Relaxed surfaces of VSbO5 (C2/c)

Miller indices refer to the conventional cell with roughly a = 7.2 Å, b = 8.8 Å, c = 7.3 Å, beta = 114.0°. A slab's termination, or an adsorbate's site, needn't be the most stable one. Unless it was free, the lattice is the bulk crystal's, which may come from another functional.

A (110) slab (20 O, 4 Sb and 4 V atoms), relaxed in r2SCAN with the first 16 atoms held:
28
Lattice="5.5855 0 0 -1.853 6.9616 0 0 0 26.4856" pbc="T T F"
Sb 0 0 10.651
Sb -0.926 3.481 10.651
O 3.675 5.083 11.056
O 3.083 2.478 11.369
O 1.509 0.219 11.928
O 4.294 0.24 12.161
V 2.875 1.142 12.397
O -0.105 3.516 12.463
O 2.75 1.669 14.023
V -0.23 4.043 14.089
O 3.937 4.946 14.325
O 1.136 4.967 14.557
O -0.438 2.708 15.116
O 4.556 0.103 15.43
Sb 3.572 1.705 15.834
Sb 2.645 5.185 15.834
O 0.975 5.819 7.227
V 0.755 5.922 8.779
O -0.696 6.844 9.103
O 0.292 4.306 9.448
O 2.13 6.65 9.567
O -0.048 1.882 10.19
O 2.693 3.303 16.295
O -1.338 5.497 16.919
O 2.353 0.88 17.037
O 1.488 5.303 17.383
V 0.037 6.225 17.706
O -0.183 6.328 19.258

A (110) slab with H added as an adsorbate (1 H, 20 O, 4 Sb and 4 V atoms, net moment 1 μB), relaxed in r2SCAN with the first 20 atoms held:
29
Lattice="5.5855 0 0 -1.853 6.9616 0 0 0 26.4856" pbc="T T F"
O 0.975 5.819 5.977
V 0.755 5.922 7.529
O -0.696 6.844 7.853
O 0.292 4.306 8.198
O 2.13 6.65 8.317
O -0.048 1.882 8.94
Sb 0 0 9.401
Sb -0.926 3.481 9.401
O 3.675 5.083 9.806
O 3.083 2.478 10.119
O 1.509 0.219 10.678
O 4.294 0.24 10.911
V 2.875 1.142 11.147
O -0.105 3.516 11.213
O 2.75 1.669 12.773
V -0.23 4.043 12.839
O 3.937 4.946 13.075
O 1.136 4.967 13.307
O -0.438 2.708 13.866
O 4.556 0.103 14.18
Sb 3.524 1.719 14.574
Sb 2.637 5.192 14.584
O 2.526 3.334 15.052
O 1.871 0.712 15.413
O -1.418 5.352 15.881
O 1.383 5.505 16.133
V -0.102 6.311 16.371
O -0.313 6.758 18.072
H 2.017 0.548 18.441

A (110) slab (20 O, 4 Sb and 4 V atoms), relaxed in r2SCAN with the first 20 atoms held:
28
Lattice="5.5855 0 0 -1.853 6.9616 0 0 0 26.4856" pbc="T T F"
O 0.975 5.819 5.977
V 0.755 5.922 7.529
O -0.696 6.844 7.853
O 0.292 4.306 8.198
O 2.13 6.65 8.317
O -0.048 1.882 8.94
Sb 0 0 9.401
Sb -0.926 3.481 9.401
O 3.675 5.083 9.806
O 3.083 2.478 10.119
O 1.509 0.219 10.678
O 4.294 0.24 10.911
V 2.875 1.142 11.147
O -0.105 3.516 11.213
O 2.75 1.669 12.773
V -0.23 4.043 12.839
O 3.937 4.946 13.075
O 1.136 4.967 13.307
O -0.438 2.708 13.866
O 4.556 0.103 14.18
Sb 3.539 1.673 14.514
Sb 2.695 5.178 14.655
O 2.703 3.283 15.051
O 2.311 0.852 15.714
O -1.298 5.462 15.717
O 1.536 5.323 16.194
V 0.068 6.238 16.478
O -0.151 6.415 18.023

A (110) slab with H added as an adsorbate (1 H, 20 O, 4 Sb and 4 V atoms, net moment 1 μB), relaxed in HSE06+D4 with the first 20 atoms held:
29
Lattice="5.5855 0 0 -1.853 6.9616 0 0 0 26.4856" pbc="T T F"
O 0.975 5.819 5.977
V 0.755 5.922 7.529
O -0.696 6.844 7.853
O 0.292 4.306 8.198
O 2.13 6.65 8.317
O -0.048 1.882 8.94
Sb 0 0 9.401
Sb -0.926 3.481 9.401
O 3.675 5.083 9.806
O 3.083 2.478 10.119
O 1.509 0.219 10.678
O 4.294 0.24 10.911
V 2.875 1.142 11.147
O -0.105 3.516 11.213
O 2.75 1.669 12.773
V -0.23 4.043 12.839
O 3.937 4.946 13.075
O 1.136 4.967 13.307
O -0.438 2.708 13.866
O 4.556 0.103 14.18
Sb 3.53 1.721 14.565
Sb 2.636 5.197 14.575
O 2.54 3.342 15.028
O 1.861 0.698 15.398
O -1.422 5.368 15.854
O 1.363 5.499 16.095
V -0.104 6.311 16.336
O -0.293 6.759 18.027
H 1.831 0.658 18.356

A (110) slab (20 O, 4 Sb and 4 V atoms), relaxed in HSE06+D4 with the first 20 atoms held:
28
Lattice="5.5855 0 0 -1.853 6.9616 0 0 0 26.4856" pbc="T T F"
O 0.975 5.819 5.977
V 0.755 5.922 7.529
O -0.696 6.844 7.853
O 0.292 4.306 8.198
O 2.13 6.65 8.317
O -0.048 1.882 8.94
Sb 0 0 9.401
Sb -0.926 3.481 9.401
O 3.675 5.083 9.806
O 3.083 2.478 10.119
O 1.509 0.219 10.678
O 4.294 0.24 10.911
V 2.875 1.142 11.147
O -0.105 3.516 11.213
O 2.75 1.669 12.773
V -0.23 4.043 12.839
O 3.937 4.946 13.075
O 1.136 4.967 13.307
O -0.438 2.708 13.866
O 4.556 0.103 14.18
Sb 3.544 1.673 14.501
Sb 2.698 5.179 14.646
O 2.729 3.287 15.033
O 2.323 0.85 15.694
O -1.294 5.477 15.695
O 1.527 5.326 16.163
V 0.071 6.243 16.447
O -0.146 6.419 17.975
